Relaxed structures from a DFT study of the reaction O-H* + O-GaEt2* → (O)2GaEt* + C2H6 (later ligand exchange; following O-H* + GaEt3 → O-GaEt2* + C2H6; the grafted Ga is bonded to one O and one OH of the surface) on hydroxylated wurtzite ZnO(0001), with 5.6 bridging OH per nm²

They can include metastable forms and reference structures, such as a clean host or a free molecule. Learned potentials proposed many of the starting structures, and made any amorphous part.

A slab (C2GaH15O54Zn48), relaxed in r2SCAN+rVV10 with the first 54 atoms held:
120
Lattice="11.174 0 0 -5.587 9.677 0 0 0 27.5" pbc="T T F"
H 0.863 1.576 6
H 6.45 1.576 6
H 0.863 4.802 6
H 6.45 4.801 6
H 0.863 8.027 6
H 6.45 8.027 6
O 0.86 1.577 6.964
O 6.447 1.577 6.964
O 3.672 3.197 6.997
O 9.259 3.197 6.997
O 0.86 4.803 6.964
O 6.447 4.803 6.964
O -1.915 6.423 6.997
O 3.672 6.423 6.997
O 0.86 8.028 6.964
O 6.447 8.029 6.964
O -1.915 9.648 6.997
O 3.672 9.649 6.997
Zn 4.475 1.585 7.592
Zn 10.062 1.585 7.592
Zn 1.898 3.19 7.625
Zn 7.486 3.19 7.625
Zn -1.112 4.81 7.592
Zn 4.475 4.81 7.592
Zn -3.689 6.416 7.625
Zn 1.899 6.416 7.625
Zn -1.112 8.036 7.592
Zn 4.475 8.036 7.592
Zn -3.689 9.642 7.625
Zn 1.898 9.642 7.625
O 4.606 1.587 9.586
O 10.193 1.587 9.586
O 1.751 3.179 9.559
O 7.339 3.179 9.559
O -0.981 4.812 9.586
O 4.606 4.812 9.586
O 1.752 6.405 9.559
O 7.339 6.405 9.559
O -0.981 8.038 9.586
O 4.606 8.038 9.586
O -3.836 9.63 9.559
O 1.751 9.63 9.559
Zn 3.638 3.2 10.166
Zn 9.225 3.2 10.166
Zn -1.949 6.425 10.166
Zn 3.638 6.425 10.166
Zn -1.949 9.651 10.166
Zn 3.638 9.651 10.166
Zn 0.864 1.565 10.272
Zn 6.451 1.565 10.272
Zn 0.864 4.791 10.272
Zn 6.451 4.79 10.272
Zn 0.864 8.016 10.272
Zn 6.451 8.016 10.272
O 3.599 3.187 12.106
O 9.192 3.206 12.139
O -1.99 9.612 12.114
O 3.639 9.666 12.121
O 0.902 1.559 12.214
O 6.491 1.601 12.213
O 6.433 4.768 12.218
O -2.007 6.441 12.176
O 3.551 6.413 12.151
O 6.433 8.017 12.208
O 0.902 4.81 12.252
O 0.878 8.03 12.254
Zn 4.559 1.567 12.654
Zn 10.178 1.601 12.722
Zn -1.012 4.809 12.676
Zn 4.527 4.794 12.73
Zn 4.534 8.02 12.709
Zn -1.019 8.065 12.773
Zn 1.814 3.157 12.918
Zn 7.282 6.394 12.884
Zn -3.794 9.611 12.929
Zn 1.823 9.667 12.872
Zn 7.385 3.203 12.97
Zn 1.766 6.431 13.015
O 4.55 1.504 14.543
O -1.005 4.895 14.639
O 4.482 7.999 14.639
O -0.935 1.661 14.654
O 4.445 4.766 14.651
O 7.53 0.049 14.834
O -1.03 8.014 14.767
O 1.841 3.124 14.899
O 7.254 6.344 14.889
O -3.794 9.505 14.874
O 7.454 3.245 14.967
Zn -2.049 6.44 14.961
O 1.698 6.469 15.119
Zn 9.411 0.027 15.299
Zn 6.336 1.602 15.449
Zn 3.746 3.082 15.402
Zn -1.807 3.243 15.374
Zn 0.788 4.699 15.435
Zn 3.675 6.391 15.375
Zn 3.699 0.008 15.481
Zn 6.244 7.974 15.544
Zn 0.765 8.31 15.538
Zn 0.85 1.493 15.569
Zn 6.162 4.682 15.664
O 5.554 0.078 16.743
O -0.25 3.427 16.723
O 5.277 6.335 16.718
O 5.376 9.66 16.699
O 5.248 2.98 16.752
O 3.004 1.193 17.136
H 10.768 0.002 17.64
H -0.347 3.557 17.67
H 5.152 6.274 17.669
H 2.446 0.726 17.767
Ga 4.847 1.465 17.781
C 4.973 1.58 19.732
H 4.89 3.75 19.825
H 6.026 1.493 20.013
H 3.323 2.982 20.003
H 4.468 0.716 20.174
C 4.382 2.887 20.261
H 4.461 2.968 21.349

A slab (C2GaH15O54Zn48), relaxed in r2SCAN+rVV10 with the first 54 atoms held:
120
Lattice="11.174 0 0 -5.587 9.677 0 0 0 27.5" pbc="T T F"
H 0.863 1.576 6
H 6.45 1.576 6
H 0.863 4.802 6
H 6.45 4.801 6
H 0.863 8.027 6
H 6.45 8.027 6
O 0.86 1.577 6.964
O 6.447 1.577 6.964
O 3.672 3.197 6.997
O 9.259 3.197 6.997
O 0.86 4.803 6.964
O 6.447 4.803 6.964
O -1.915 6.423 6.997
O 3.672 6.423 6.997
O 0.86 8.028 6.964
O 6.447 8.029 6.964
O -1.915 9.648 6.997
O 3.672 9.649 6.997
Zn 4.475 1.585 7.592
Zn 10.062 1.585 7.592
Zn 1.898 3.19 7.625
Zn 7.486 3.19 7.625
Zn -1.112 4.81 7.592
Zn 4.475 4.81 7.592
Zn -3.689 6.416 7.625
Zn 1.899 6.416 7.625
Zn -1.112 8.036 7.592
Zn 4.475 8.036 7.592
Zn -3.689 9.642 7.625
Zn 1.898 9.642 7.625
O 4.606 1.587 9.586
O 10.193 1.587 9.586
O 1.751 3.179 9.559
O 7.339 3.179 9.559
O -0.981 4.812 9.586
O 4.606 4.812 9.586
O 1.752 6.405 9.559
O 7.339 6.405 9.559
O -0.981 8.038 9.586
O 4.606 8.038 9.586
O -3.836 9.63 9.559
O 1.751 9.63 9.559
Zn 3.638 3.2 10.166
Zn 9.225 3.2 10.166
Zn -1.949 6.425 10.166
Zn 3.638 6.425 10.166
Zn -1.949 9.651 10.166
Zn 3.638 9.651 10.166
Zn 0.864 1.565 10.272
Zn 6.451 1.565 10.272
Zn 0.864 4.791 10.272
Zn 6.451 4.79 10.272
Zn 0.864 8.016 10.272
Zn 6.451 8.016 10.272
O 3.598 3.187 12.106
O 9.19 3.205 12.14
O -1.99 9.613 12.114
O 3.64 9.666 12.121
O 0.902 1.559 12.214
O 6.491 1.601 12.213
O 6.433 4.767 12.218
O -2.006 6.441 12.175
O 3.551 6.413 12.151
O 6.433 8.017 12.208
O 0.902 4.81 12.252
O 0.878 8.03 12.253
Zn 4.559 1.568 12.655
Zn 10.178 1.601 12.724
Zn -1.013 4.808 12.676
Zn 4.527 4.794 12.731
Zn 4.533 8.02 12.709
Zn -1.018 8.066 12.771
Zn 1.814 3.157 12.919
Zn 7.283 6.394 12.882
Zn -3.794 9.611 12.927
Zn 1.823 9.667 12.872
Zn 7.384 3.202 12.973
Zn 1.766 6.431 13.015
O 4.549 1.509 14.544
O -1.007 4.894 14.637
O 4.483 8 14.639
O -0.934 1.663 14.656
O 4.446 4.767 14.652
O 7.533 0.049 14.833
O -1.028 8.014 14.765
O 1.839 3.125 14.9
O 7.256 6.344 14.886
O -3.793 9.504 14.871
O 7.45 3.244 14.973
Zn -2.047 6.441 14.96
O 1.698 6.47 15.119
Zn 9.413 0.028 15.299
Zn 3.744 3.084 15.403
Zn -1.809 3.243 15.377
Zn 0.785 4.7 15.436
Zn 3.675 6.392 15.374
Zn 3.701 0.008 15.479
Zn 6.335 1.599 15.454
Zn 6.246 7.974 15.542
Zn 0.766 8.311 15.537
Zn 0.854 1.491 15.568
Zn 6.164 4.686 15.661
O 5.553 0.083 16.736
O -0.256 3.436 16.727
O 5.28 6.337 16.715
O 5.378 9.662 16.698
O 5.236 2.982 16.765
O 2.995 1.185 17.133
H 10.774 0.008 17.64
H -0.351 3.569 17.673
H 5.159 6.273 17.667
H 2.441 0.709 17.76
Ga 4.835 1.47 17.782
C 4.969 1.371 19.734
H -0.539 8.875 19.828
H 6.013 1.543 20.01
H -2.154 9.529 20.051
H 4.396 2.193 20.17
C 4.49 0.024 20.275
H -0.986 9.627 21.361

A slab (C2GaH15O54Zn48), relaxed in r2SCAN+rVV10 with the first 54 atoms held:
120
Lattice="11.174 0 0 -5.587 9.677 0 0 0 27.5" pbc="T T F"
H 0.863 1.576 6
H 6.45 1.576 6
H 0.863 4.802 6
H 6.45 4.801 6
H 0.863 8.027 6
H 6.45 8.027 6
O 0.86 1.577 6.964
O 6.447 1.577 6.964
O 3.672 3.197 6.997
O 9.259 3.197 6.997
O 0.86 4.803 6.964
O 6.447 4.803 6.964
O -1.915 6.423 6.997
O 3.672 6.423 6.997
O 0.86 8.028 6.964
O 6.447 8.029 6.964
O -1.915 9.648 6.997
O 3.672 9.649 6.997
Zn 4.475 1.585 7.592
Zn 10.062 1.585 7.592
Zn 1.898 3.19 7.625
Zn 7.486 3.19 7.625
Zn -1.112 4.81 7.592
Zn 4.475 4.81 7.592
Zn -3.689 6.416 7.625
Zn 1.899 6.416 7.625
Zn -1.112 8.036 7.592
Zn 4.475 8.036 7.592
Zn -3.689 9.642 7.625
Zn 1.898 9.642 7.625
O 4.606 1.587 9.586
O 10.193 1.587 9.586
O 1.751 3.179 9.559
O 7.339 3.179 9.559
O -0.981 4.812 9.586
O 4.606 4.812 9.586
O 1.752 6.405 9.559
O 7.339 6.405 9.559
O -0.981 8.038 9.586
O 4.606 8.038 9.586
O -3.836 9.63 9.559
O 1.751 9.63 9.559
Zn 3.638 3.2 10.166
Zn 9.225 3.2 10.166
Zn -1.949 6.425 10.166
Zn 3.638 6.425 10.166
Zn -1.949 9.651 10.166
Zn 3.638 9.651 10.166
Zn 0.864 1.565 10.272
Zn 6.451 1.565 10.272
Zn 0.864 4.791 10.272
Zn 6.451 4.79 10.272
Zn 0.864 8.016 10.272
Zn 6.451 8.016 10.272
O 3.599 3.187 12.105
O 9.191 3.206 12.139
O -1.991 9.612 12.115
O 3.639 9.665 12.12
O 0.902 1.558 12.214
O 6.491 1.601 12.213
O 6.433 4.768 12.218
O -2.006 6.44 12.175
O 3.551 6.413 12.15
O 6.434 8.019 12.209
O 0.902 4.81 12.253
O 0.877 8.029 12.253
Zn 4.559 1.568 12.653
Zn 10.177 1.601 12.721
Zn -1.013 4.808 12.677
Zn 4.527 4.794 12.73
Zn 4.534 8.02 12.708
Zn -1.019 8.066 12.773
Zn 1.814 3.157 12.918
Zn 7.283 6.395 12.883
Zn -3.793 9.612 12.933
Zn 1.823 9.667 12.87
Zn 7.384 3.202 12.971
Zn 1.766 6.431 13.014
O 4.548 1.507 14.542
O -1.007 4.893 14.641
O 4.484 7.998 14.638
O -0.937 1.66 14.652
O 4.446 4.767 14.651
O 7.531 0.049 14.831
O -1.03 8.013 14.766
O 1.841 3.124 14.898
O 7.254 6.345 14.888
O -3.792 9.51 14.88
O 7.451 3.244 14.97
Zn -2.049 6.44 14.961
O 1.698 6.469 15.118
Zn 9.41 0.025 15.298
Zn 6.334 1.6 15.449
Zn 3.745 3.083 15.402
Zn -1.81 3.24 15.374
Zn 0.788 4.698 15.434
Zn 3.675 6.392 15.374
Zn 3.703 0.01 15.485
Zn 6.245 7.977 15.544
Zn 0.765 8.309 15.536
Zn 0.846 1.496 15.57
Zn 6.163 4.685 15.662
O 5.552 0.081 16.734
O -0.248 3.42 16.721
O 5.278 6.337 16.717
O 5.37 9.66 16.698
O 5.242 2.982 16.758
O 3.011 1.195 17.149
H 5.172 9.673 17.639
H -0.336 3.538 17.671
H 5.155 6.272 17.668
H 2.452 0.73 17.78
Ga 4.849 1.471 17.786
H 7.019 0.381 19.723
C 5.102 1.416 19.732
H 0.056 8.985 19.859
H 5.501 2.385 20.045
C 6.028 0.281 20.171
H 4.123 1.322 20.211
H 6.158 0.254 21.258

A slab (C2GaH15O54Zn48), relaxed in r2SCAN+rVV10 with the first 54 atoms held:
120
Lattice="11.174 0 0 -5.587 9.677 0 0 0 27.5" pbc="T T F"
H 0.863 1.576 6
H 6.45 1.576 6
H 0.863 4.802 6
H 6.45 4.802 6
H 0.863 8.027 6
H 6.45 8.027 6
O 0.86 1.577 6.964
O 6.447 1.577 6.964
O 3.672 3.197 6.997
O 9.259 3.197 6.997
O 0.86 4.803 6.964
O 6.447 4.803 6.964
O -1.915 6.423 6.997
O 3.672 6.423 6.997
O 0.86 8.028 6.964
O 6.447 8.029 6.964
O -1.915 9.648 6.997
O 3.672 9.648 6.997
Zn 4.475 1.585 7.592
Zn 10.062 1.585 7.592
Zn 1.898 3.19 7.626
Zn 7.486 3.19 7.626
Zn -1.112 4.81 7.592
Zn 4.475 4.81 7.592
Zn -3.688 6.416 7.626
Zn 1.898 6.416 7.626
Zn -1.112 8.036 7.592
Zn 4.475 8.036 7.592
Zn -3.688 9.642 7.626
Zn 1.898 9.642 7.626
O 4.606 1.587 9.586
O 10.193 1.587 9.586
O 1.752 3.179 9.559
O 7.339 3.179 9.559
O -0.981 4.812 9.586
O 4.606 4.812 9.586
O 1.752 6.405 9.559
O 7.339 6.405 9.559
O -0.981 8.038 9.586
O 4.606 8.038 9.586
O -3.836 9.63 9.559
O 1.752 9.63 9.559
Zn 3.638 3.2 10.166
Zn 9.225 3.2 10.166
Zn -1.949 6.425 10.166
Zn 3.638 6.425 10.166
Zn -1.949 9.651 10.166
Zn 3.638 9.651 10.166
Zn 0.864 1.565 10.272
Zn 6.451 1.565 10.272
Zn 0.864 4.791 10.272
Zn 6.451 4.79 10.272
Zn 0.864 8.016 10.272
Zn 6.451 8.016 10.272
O 3.598 3.187 12.106
O 9.191 3.207 12.138
O -1.989 9.612 12.115
O 3.642 9.667 12.12
O 0.902 1.559 12.214
O 6.491 1.601 12.212
O 6.433 4.767 12.218
O -2.006 6.444 12.175
O 3.551 6.413 12.151
O 6.433 8.014 12.207
O 0.903 4.809 12.251
O 0.877 8.028 12.253
Zn 4.559 1.569 12.656
Zn 10.177 1.604 12.722
Zn -1.012 4.81 12.673
Zn 4.527 4.794 12.731
Zn 4.533 8.02 12.708
Zn -1.018 8.067 12.777
Zn 1.814 3.157 12.923
Zn 7.283 6.392 12.884
Zn -3.795 9.609 12.923
Zn 1.823 9.666 12.866
Zn 7.385 3.202 12.971
Zn 1.766 6.43 13.016
O 4.551 1.506 14.546
O -1.005 4.898 14.632
O 4.484 8.002 14.639
O -0.936 1.669 14.654
O 4.444 4.768 14.652
O 7.536 0.047 14.825
O -1.028 8.018 14.774
O 1.838 3.122 14.906
O 7.256 6.339 14.888
O -3.796 9.5 14.868
O 7.453 3.243 14.968
Zn -2.047 6.442 14.962
O 1.697 6.469 15.118
Zn 9.414 0.031 15.296
Zn 6.343 1.599 15.449
Zn 3.745 3.083 15.406
Zn -1.809 3.25 15.377
Zn 0.784 4.701 15.439
Zn 3.675 6.394 15.373
Zn 3.698 0.009 15.477
Zn 6.245 7.969 15.544
Zn 0.771 8.313 15.539
Zn 0.851 1.485 15.559
Zn 6.16 4.679 15.668
O 5.586 0.092 16.746
O -0.265 3.452 16.731
O 5.28 6.343 16.716
O 5.379 9.669 16.697
O 5.244 2.989 16.757
O 3.02 1.173 17.131
H 10.772 0.026 17.638
H -0.371 3.602 17.674
H 5.159 6.292 17.668
H 2.457 0.713 17.763
Ga 4.858 1.468 17.782
C 4.949 1.579 19.735
H 4.575 3.719 19.842
H 6.001 1.631 20.029
H 3.124 2.745 19.997
H 4.558 0.651 20.163
C 4.183 2.792 20.265
H 4.24 2.874 21.355

A slab (C2GaH15O54Zn48), relaxed in r2SCAN+rVV10 with the first 54 atoms held:
120
Lattice="11.174 0 0 -5.587 9.677 0 0 0 27.5" pbc="T T F"
H 0.863 1.576 6
H 6.45 1.576 6
H 0.863 4.802 6
H 6.45 4.802 6
H 0.863 8.027 6
H 6.45 8.027 6
O 0.86 1.577 6.964
O 6.447 1.577 6.964
O 3.672 3.197 6.997
O 9.259 3.197 6.997
O 0.86 4.803 6.964
O 6.447 4.803 6.964
O -1.915 6.423 6.997
O 3.672 6.423 6.997
O 0.86 8.028 6.964
O 6.447 8.029 6.964
O -1.915 9.648 6.997
O 3.672 9.648 6.997
Zn 4.475 1.585 7.592
Zn 10.062 1.585 7.592
Zn 1.898 3.19 7.626
Zn 7.486 3.19 7.626
Zn -1.112 4.81 7.592
Zn 4.475 4.81 7.592
Zn -3.688 6.416 7.626
Zn 1.898 6.416 7.626
Zn -1.112 8.036 7.592
Zn 4.475 8.036 7.592
Zn -3.688 9.642 7.626
Zn 1.898 9.642 7.626
O 4.606 1.587 9.586
O 10.193 1.587 9.586
O 1.752 3.179 9.559
O 7.339 3.179 9.559
O -0.981 4.812 9.586
O 4.606 4.812 9.586
O 1.752 6.405 9.559
O 7.339 6.405 9.559
O -0.981 8.038 9.586
O 4.606 8.038 9.586
O -3.836 9.63 9.559
O 1.752 9.63 9.559
Zn 3.638 3.2 10.166
Zn 9.225 3.2 10.166
Zn -1.949 6.425 10.166
Zn 3.638 6.425 10.166
Zn -1.949 9.651 10.166
Zn 3.638 9.651 10.166
Zn 0.864 1.565 10.272
Zn 6.451 1.565 10.272
Zn 0.864 4.791 10.272
Zn 6.451 4.79 10.272
Zn 0.864 8.016 10.272
Zn 6.451 8.016 10.272
O 3.594 3.213 12.135
O 3.633 6.419 12.091
O 3.592 9.624 12.134
O 0.845 1.538 12.226
O 6.432 1.611 12.226
O 9.208 3.199 12.184
O 0.89 4.718 12.203
O 6.442 4.867 12.211
O -1.915 6.418 12.173
O 6.445 7.959 12.211
O 0.891 8.108 12.202
O -1.966 9.639 12.183
Zn 1.798 6.414 12.727
Zn 10.125 1.524 12.761
Zn 4.538 1.636 12.761
Zn 7.324 3.252 12.819
Zn -0.966 4.811 12.775
Zn 4.537 4.83 12.797
Zn -0.966 8.026 12.775
Zn 4.539 8.009 12.793
Zn -3.849 9.574 12.82
Zn 7.392 0.028 12.956
Zn 1.806 3.12 12.954
Zn 7.424 6.412 12.975
O 1.661 6.413 14.6
O 10.025 1.501 14.732
O 4.439 1.658 14.733
O 4.512 4.858 14.706
O 4.518 7.98 14.701
O 7.336 3.366 14.813
O -0.884 4.722 14.79
O -0.884 8.113 14.787
O -3.837 9.464 14.814
O 7.325 0.222 14.935
O 1.74 2.929 14.932
O -3.565 6.413 14.933
Zn 9.206 3.172 14.968
Zn -1.967 9.663 14.968
Zn 0.684 1.344 15.41
Zn 6.272 1.809 15.41
Zn 1.011 4.741 15.409
Zn -1.654 6.418 15.4
Zn 1.011 8.084 15.412
Zn 3.53 6.421 15.528
Zn 6.289 4.918 15.578
Zn 6.292 7.911 15.573
Zn 3.598 3.396 15.661
Zn 3.6 9.437 15.66
O 10.978 0.044 16.74
O 5.392 3.117 16.739
O 2.435 4.946 16.795
O 5.628 6.418 16.777
O 2.452 7.871 16.783
O -0.213 6.426 17.038
H 10.98 0.089 17.7
H 5.392 3.074 17.699
Ga 1.759 6.411 17.711
H 5.623 6.42 17.736
H -0.702 6.444 17.869
C 1.581 6.516 19.662
H 0.045 8.069 19.724
H 1.685 8.685 19.777
H 0.939 5.7 20.007
H 2.567 6.328 20.097
C 1.045 7.872 20.123
H 0.976 7.941 21.213
